Relaxed structures from a DFT study of the gas-phase ligand exchange HfI4 + Al(CH3)3 → Hf(CH3)I3 + Al(CH3)2I

They can include metastable forms and fragments. Learned potentials proposed many of the starting structures.

A free molecule (1 C, 3 H, 1 Hf and 3 I atoms, singlet), relaxed in ωB97X-D3(BJ):
8
pbc="F F F"
Hf 0.74 -0.044 -0.606
C -0.932 0.054 0.765
H -1.559 0.938 0.553
H -1.566 -0.847 0.675
H -0.578 0.124 1.809
I 2.109 -2.217 0.068
I 2.111 2.199 -0.231
I -0.325 -0.207 -3.033

The products' complex (1 Al, 3 C, 9 H, 1 Hf and 4 I atoms, singlet), relaxed in ωB97X-D3(BJ):
18
pbc="F F F"
Hf 0.137 -1.643 1.83
I 0.322 -1.931 -1.017
I 1.126 -1.441 4.315
I 1.648 0.729 1.266
I -0.332 -4.284 1.865
Al 0.744 0.669 -1.215
C -1.849 -0.818 2.041
H -2.363 -1.291 2.896
H -1.803 0.27 2.221
H -2.445 -1.005 1.131
C 2.237 0.963 -2.422
H 1.953 0.749 -3.466
H 3.096 0.321 -2.17
H 2.579 2.012 -2.383
C -0.993 1.539 -1.22
H -0.894 2.63 -1.092
H -1.639 1.167 -0.408
H -1.524 1.365 -2.171

An intermediate (1 Al, 3 C, 9 H, 1 Hf and 4 I atoms, singlet), relaxed in ωB97X-D3(BJ):
18
pbc="F F F"
Hf -1.685 -0.393 -1.042
I -0.756 2.363 -1.02
I -1.721 -3.02 -0.486
I -1.949 -0.393 -3.709
I -4.175 0.345 -0.381
Al 0.591 0.553 0.274
C -0.917 -0.121 1.418
H -1.977 -0.418 1.354
H -0.95 0.761 2.084
H -0.428 -0.95 1.957
C 2.184 1.106 1.22
H 2.67 0.25 1.718
H 2.922 1.555 0.537
H 1.952 1.853 1.996
C 0.877 -0.704 -1.266
H 0.336 -1.17 -2.107
H 1.396 -1.542 -0.771
H 1.63 -0.077 -1.779
